Relaxed structures from a DFT study of H2S adsorbed on bare Re(0001)

They can include metastable forms and reference structures, such as a clean host or a free molecule. Learned potentials proposed many of the starting structures, and made any amorphous part.

A slab (H2Re64S), relaxed in r2SCAN+rVV10 with the first 32 atoms held:
67
Lattice="11.0061 0 0 -5.503 9.5315 0 0 0 24" pbc="T T F"
Re 0 1.589 5
Re 2.752 1.589 5
Re 5.503 1.589 5
Re 8.255 1.589 5
Re -1.376 3.971 5
Re 1.376 3.971 5
Re 4.127 3.971 5
Re 6.879 3.971 5
Re -2.752 6.354 5
Re 0 6.354 5
Re 2.752 6.354 5
Re 5.503 6.354 5
Re -4.127 8.737 5
Re -1.376 8.737 5
Re 1.376 8.737 5
Re 4.127 8.737 5
Re 1.376 0.794 7.226
Re 4.127 0.794 7.226
Re 6.879 0.794 7.226
Re 9.63 0.794 7.226
Re 0 3.177 7.226
Re 2.752 3.177 7.226
Re 5.503 3.177 7.226
Re 8.255 3.177 7.226
Re -1.376 5.56 7.226
Re 1.376 5.56 7.226
Re 4.127 5.56 7.226
Re 6.879 5.56 7.226
Re -2.752 7.943 7.226
Re 0 7.943 7.226
Re 2.752 7.943 7.226
Re 5.503 7.943 7.226
Re 0.005 1.589 9.534
Re 2.746 1.586 9.511
Re 5.501 1.59 9.51
Re 8.252 1.589 9.516
Re -1.375 3.979 9.509
Re 4.127 3.978 9.511
Re 6.882 3.975 9.51
Re -2.755 6.357 9.518
Re -0.006 6.351 9.509
Re 2.754 6.35 9.534
Re 5.504 6.356 9.523
Re -4.127 8.736 9.523
Re -1.376 8.733 9.51
Re 1.375 8.74 9.516
Re 4.124 8.74 9.511
Re 1.371 3.975 9.589
Re 1.409 0.748 11.605
Re 4.132 0.796 11.589
Re 6.883 0.792 11.602
Re 9.6 0.769 11.608
Re 5.504 3.173 11.589
Re 8.252 3.181 11.605
Re -1.399 5.574 11.584
Re 4.184 5.556 11.605
Re 6.879 5.551 11.607
Re -2.742 7.947 11.607
Re -0.004 7.944 11.604
Re 5.499 7.947 11.621
Re 2.757 7.983 11.609
Re 2.824 3.136 11.682
Re -0.065 3.173 11.682
Re 1.348 5.618 11.683
H -0.048 1.547 12.688
H 2.765 6.417 12.69
S 1.381 3.967 13.376

A slab (H2Re64S), relaxed in rev-vdW-DF2 with the first 32 atoms held:
67
Lattice="11.06 0 0 -5.53 9.5782 0 0 0 24.1176" pbc="T T F"
Re 0 1.597 5.024
Re 2.765 1.597 5.024
Re 5.53 1.597 5.024
Re 8.295 1.597 5.024
Re -1.383 3.99 5.024
Re 1.383 3.99 5.024
Re 4.147 3.99 5.024
Re 6.913 3.99 5.024
Re -2.766 6.385 5.024
Re 0 6.385 5.024
Re 2.766 6.385 5.024
Re 5.53 6.385 5.024
Re -4.147 8.78 5.024
Re -1.383 8.78 5.024
Re 1.383 8.78 5.024
Re 4.147 8.78 5.024
Re 1.383 0.798 7.261
Re 4.147 0.798 7.261
Re 6.913 0.798 7.261
Re 9.677 0.798 7.261
Re 0 3.193 7.261
Re 2.765 3.193 7.261
Re 5.53 3.193 7.261
Re 8.295 3.193 7.261
Re -1.383 5.587 7.261
Re 1.383 5.587 7.261
Re 4.147 5.587 7.261
Re 6.913 5.587 7.261
Re -2.766 7.982 7.261
Re 0 7.982 7.261
Re 2.765 7.982 7.261
Re 5.53 7.982 7.261
Re 0.009 1.603 9.605
Re 2.759 1.589 9.576
Re 5.531 1.596 9.557
Re 8.289 1.597 9.552
Re -1.383 3.996 9.555
Re 1.373 3.992 9.572
Re 4.147 3.992 9.556
Re 6.91 3.99 9.562
Re -2.768 6.384 9.55
Re -0.001 6.39 9.562
Re 2.765 6.389 9.56
Re 5.527 6.384 9.561
Re -4.146 8.778 9.556
Re -1.381 8.779 9.563
Re 1.382 8.78 9.563
Re 4.144 8.775 9.554
Re 9.641 0.772 11.64
Re 2.81 3.215 11.637
Re 1.393 0.78 11.737
Re 4.162 0.798 11.653
Re 6.912 0.794 11.659
Re -0.009 3.212 11.738
Re 5.539 3.191 11.667
Re 8.288 3.182 11.656
Re -1.38 5.58 11.652
Re 1.395 5.594 11.652
Re 4.153 5.594 11.673
Re 6.922 5.591 11.661
Re -2.768 7.985 11.654
Re -0.001 7.978 11.662
Re 2.762 7.977 11.667
Re 5.52 7.978 11.659
S 0.749 2.03 13.703
H 1.628 2.542 14.634
H -0.103 1.534 14.665

A slab (H2Re64S), relaxed in vdW-DF2 with the first 32 atoms held:
67
Lattice="11.3362 0 0 -5.6681 9.8175 0 0 0 24.72" pbc="T T F"
Re 0 1.637 5.15
Re 2.835 1.637 5.15
Re 5.668 1.637 5.15
Re 8.503 1.637 5.15
Re -1.417 4.09 5.15
Re 1.417 4.09 5.15
Re 4.251 4.09 5.15
Re 7.085 4.09 5.15
Re -2.835 6.545 5.15
Re 0 6.545 5.15
Re 2.835 6.545 5.15
Re 5.668 6.545 5.15
Re -4.251 8.999 5.15
Re -1.417 8.999 5.15
Re 1.417 8.999 5.15
Re 4.251 8.999 5.15
Re 1.417 0.818 7.443
Re 4.251 0.818 7.443
Re 7.085 0.818 7.443
Re 9.919 0.818 7.443
Re 0 3.272 7.443
Re 2.835 3.272 7.443
Re 5.668 3.272 7.443
Re 8.503 3.272 7.443
Re -1.417 5.727 7.443
Re 1.417 5.727 7.443
Re 4.251 5.727 7.443
Re 7.085 5.727 7.443
Re -2.835 8.181 7.443
Re 0 8.181 7.443
Re 2.835 8.181 7.443
Re 5.668 8.181 7.443
Re 0.009 1.643 9.847
Re 2.827 1.628 9.82
Re 5.668 1.636 9.8
Re 8.496 1.638 9.794
Re -1.413 4.094 9.806
Re 1.405 4.092 9.816
Re 4.252 4.093 9.796
Re 7.084 4.091 9.805
Re -2.836 6.545 9.795
Re -0.001 6.549 9.807
Re 2.833 6.548 9.804
Re 5.666 6.545 9.805
Re -4.248 9.003 9.807
Re -1.416 8.998 9.807
Re 1.416 8.999 9.807
Re 4.248 8.994 9.796
Re 4.266 0.82 11.945
Re 9.875 0.788 11.925
Re 2.888 3.299 11.923
Re 8.493 3.262 11.948
Re -1.414 5.723 11.947
Re 1.431 5.733 11.945
Re -2.834 8.182 11.948
Re 1.421 0.803 12.025
Re 7.083 0.815 11.951
Re -0.008 3.286 12.026
Re 5.679 3.272 11.958
Re 4.258 5.736 11.964
Re 7.097 5.731 11.954
Re -0.001 8.178 11.955
Re 2.83 8.175 11.958
Re 5.658 8.175 11.95
S 0.749 2.073 14.162
H -0.115 1.578 15.102
H 1.61 2.581 15.101

A slab (H2Re64S), relaxed in RPBE with the first 32 atoms held:
67
Lattice="11.1348 0 0 -5.5674 9.643 0 0 0 24.2808" pbc="T T F"
Re 0 1.608 5.059
Re 2.784 1.608 5.059
Re 5.567 1.608 5.059
Re 8.352 1.608 5.059
Re -1.392 4.018 5.059
Re 1.392 4.018 5.059
Re 4.175 4.018 5.059
Re 6.96 4.018 5.059
Re -2.784 6.428 5.059
Re 0 6.428 5.059
Re 2.784 6.428 5.059
Re 5.567 6.428 5.059
Re -4.175 8.839 5.059
Re -1.392 8.839 5.059
Re 1.392 8.839 5.059
Re 4.175 8.839 5.059
Re 1.392 0.803 7.311
Re 4.175 0.803 7.311
Re 6.96 0.803 7.311
Re 9.743 0.803 7.311
Re 0 3.214 7.311
Re 2.784 3.214 7.311
Re 5.567 3.214 7.311
Re 8.352 3.214 7.311
Re -1.392 5.625 7.311
Re 1.392 5.625 7.311
Re 4.175 5.625 7.311
Re 6.96 5.625 7.311
Re -2.784 8.036 7.311
Re 0 8.036 7.311
Re 2.784 8.036 7.311
Re 5.567 8.036 7.311
Re 2.777 1.6 9.644
Re 5.568 1.607 9.622
Re 8.346 1.607 9.617
Re -1.392 4.022 9.623
Re 1.381 4.018 9.64
Re 4.175 4.019 9.621
Re 6.957 4.017 9.627
Re -2.787 6.428 9.614
Re -0.001 6.433 9.628
Re 2.784 6.432 9.626
Re 5.565 6.427 9.626
Re -4.174 8.839 9.624
Re -1.391 8.838 9.629
Re 1.391 8.839 9.629
Re 4.173 8.835 9.619
Re 0.01 1.614 9.675
Re 4.19 0.803 11.728
Re 6.958 0.8 11.734
Re 9.704 0.776 11.716
Re 2.829 3.237 11.712
Re 5.575 3.213 11.742
Re 8.344 3.204 11.733
Re -1.39 5.618 11.728
Re 1.404 5.632 11.728
Re 4.181 5.632 11.748
Re 6.969 5.628 11.737
Re -2.788 8.039 11.73
Re -0.002 8.032 11.737
Re 2.78 8.031 11.741
Re 5.558 8.031 11.734
Re 1.4 0.787 11.823
Re -0.008 3.231 11.823
S 0.751 2.04 13.807
H 1.62 2.543 14.749
H -0.094 1.548 14.773

A slab (H2Re64S), relaxed in rev-vdW-DF2 with the first 32 atoms held:
67
Lattice="11.06 0 0 -5.53 9.5782 0 0 0 24.1176" pbc="T T F"
Re 0 1.597 5.024
Re 2.765 1.597 5.024
Re 5.53 1.597 5.024
Re 8.295 1.597 5.024
Re -1.383 3.99 5.024
Re 1.383 3.99 5.024
Re 4.147 3.99 5.024
Re 6.913 3.99 5.024
Re -2.766 6.385 5.024
Re 0 6.385 5.024
Re 2.766 6.385 5.024
Re 5.53 6.385 5.024
Re -4.147 8.78 5.024
Re -1.383 8.78 5.024
Re 1.383 8.78 5.024
Re 4.147 8.78 5.024
Re 1.383 0.798 7.261
Re 4.147 0.798 7.261
Re 6.913 0.798 7.261
Re 9.677 0.798 7.261
Re 0 3.193 7.261
Re 2.765 3.193 7.261
Re 5.53 3.193 7.261
Re 8.295 3.193 7.261
Re -1.383 5.587 7.261
Re 1.383 5.587 7.261
Re 4.147 5.587 7.261
Re 6.913 5.587 7.261
Re -2.766 7.982 7.261
Re 0 7.982 7.261
Re 2.765 7.982 7.261
Re 5.53 7.982 7.261
Re 0.006 1.596 9.578
Re 2.762 1.592 9.554
Re 5.53 1.597 9.553
Re 8.294 1.596 9.558
Re -1.38 3.998 9.552
Re 1.379 3.993 9.631
Re 4.149 3.997 9.554
Re 6.918 3.993 9.554
Re -2.768 6.388 9.561
Re -0.004 6.381 9.552
Re 2.769 6.381 9.578
Re 5.534 6.386 9.566
Re -4.145 8.777 9.566
Re -1.381 8.775 9.554
Re 1.384 8.782 9.558
Re 4.145 8.782 9.553
Re 4.154 0.799 11.645
Re 5.533 3.187 11.644
Re -1.405 5.601 11.639
Re 1.418 0.749 11.662
Re 6.919 0.795 11.655
Re 9.648 0.772 11.662
Re 2.841 3.149 11.732
Re -0.065 3.188 11.735
Re 8.295 3.196 11.66
Re 1.355 5.646 11.735
Re 4.208 5.582 11.662
Re 6.915 5.577 11.662
Re -2.754 7.984 11.663
Re -0.002 7.981 11.659
Re 2.772 8.022 11.663
Re 5.527 7.985 11.677
H -0.045 1.555 12.749
H 2.78 6.446 12.751
S 1.392 3.985 13.432

A slab (H2Re64S), relaxed in vdW-DF2 with the first 32 atoms held:
67
Lattice="11.3362 0 0 -5.6681 9.8175 0 0 0 24.72" pbc="T T F"
Re 0 1.637 5.15
Re 2.835 1.637 5.15
Re 5.668 1.637 5.15
Re 8.503 1.637 5.15
Re -1.417 4.09 5.15
Re 1.417 4.09 5.15
Re 4.251 4.09 5.15
Re 7.085 4.09 5.15
Re -2.835 6.545 5.15
Re 0 6.545 5.15
Re 2.835 6.545 5.15
Re 5.668 6.545 5.15
Re -4.251 8.999 5.15
Re -1.417 8.999 5.15
Re 1.417 8.999 5.15
Re 4.251 8.999 5.15
Re 1.417 0.818 7.443
Re 4.251 0.818 7.443
Re 7.085 0.818 7.443
Re 9.919 0.818 7.443
Re 0 3.272 7.443
Re 2.835 3.272 7.443
Re 5.668 3.272 7.443
Re 8.503 3.272 7.443
Re -1.417 5.727 7.443
Re 1.417 5.727 7.443
Re 4.251 5.727 7.443
Re 7.085 5.727 7.443
Re -2.835 8.181 7.443
Re 0 8.181 7.443
Re 2.835 8.181 7.443
Re 5.668 8.181 7.443
Re 0.006 1.639 9.825
Re 2.83 1.634 9.8
Re 5.668 1.637 9.795
Re 8.501 1.635 9.801
Re -1.412 4.097 9.795
Re 4.251 4.096 9.801
Re 7.09 4.092 9.796
Re -2.838 6.548 9.803
Re -0.002 6.539 9.796
Re 2.836 6.539 9.825
Re 5.672 6.545 9.808
Re -4.248 8.997 9.808
Re -1.415 8.995 9.796
Re 1.418 9.002 9.801
Re 4.248 9.002 9.796
Re 1.413 4.093 9.887
Re 4.26 0.821 11.934
Re 7.094 0.814 11.946
Re 5.671 3.265 11.933
Re 8.502 3.277 11.95
Re -1.444 5.743 11.926
Re -0.003 8.18 11.949
Re 1.455 0.756 11.952
Re 9.886 0.789 11.954
Re 2.923 3.221 12.036
Re -0.074 3.27 12.036
Re 4.324 5.726 11.952
Re 7.089 5.713 11.953
Re 1.383 5.792 12.037
Re -2.818 8.185 11.954
Re 2.842 8.226 11.955
Re 5.666 8.184 11.965
H -0.057 1.587 13.031
H 2.85 6.62 13.033
S 1.431 4.082 13.77

A slab (H2Re64S), relaxed in RPBE with the first 32 atoms held:
67
Lattice="11.1348 0 0 -5.5674 9.643 0 0 0 24.2808" pbc="T T F"
Re 0 1.608 5.059
Re 2.784 1.608 5.059
Re 5.567 1.608 5.059
Re 8.352 1.608 5.059
Re -1.392 4.018 5.059
Re 1.392 4.018 5.059
Re 4.175 4.018 5.059
Re 6.96 4.018 5.059
Re -2.784 6.428 5.059
Re 0 6.428 5.059
Re 2.784 6.428 5.059
Re 5.567 6.428 5.059
Re -4.175 8.839 5.059
Re -1.392 8.839 5.059
Re 1.392 8.839 5.059
Re 4.175 8.839 5.059
Re 1.392 0.803 7.311
Re 4.175 0.803 7.311
Re 6.96 0.803 7.311
Re 9.743 0.803 7.311
Re 0 3.214 7.311
Re 2.784 3.214 7.311
Re 5.567 3.214 7.311
Re 8.352 3.214 7.311
Re -1.392 5.625 7.311
Re 1.392 5.625 7.311
Re 4.175 5.625 7.311
Re 6.96 5.625 7.311
Re -2.784 8.036 7.311
Re 0 8.036 7.311
Re 2.784 8.036 7.311
Re 5.567 8.036 7.311
Re 0.006 1.608 9.644
Re 2.78 1.603 9.621
Re 5.567 1.608 9.619
Re 8.35 1.607 9.624
Re -1.389 4.025 9.618
Re 4.177 4.024 9.621
Re 6.965 4.02 9.619
Re -2.786 6.431 9.626
Re -0.004 6.423 9.619
Re 2.788 6.423 9.644
Re 5.571 6.429 9.631
Re -4.173 8.837 9.631
Re -1.39 8.835 9.619
Re 1.393 8.841 9.624
Re 4.174 8.841 9.619
Re 1.389 4.02 9.7
Re 1.426 0.753 11.737
Re 4.181 0.806 11.72
Re 6.966 0.801 11.731
Re 9.713 0.778 11.738
Re 5.568 3.209 11.719
Re 8.351 3.218 11.735
Re -1.415 5.639 11.716
Re 4.236 5.622 11.737
Re 6.961 5.614 11.736
Re -2.771 8.039 11.737
Re -0.002 8.035 11.734
Re 2.791 8.076 11.739
Re -0.063 3.21 11.817
Re 2.857 3.172 11.814
Re 1.365 5.682 11.817
Re 5.564 8.039 11.751
H -0.051 1.569 12.821
H 2.793 6.493 12.823
S 1.4 4.012 13.526
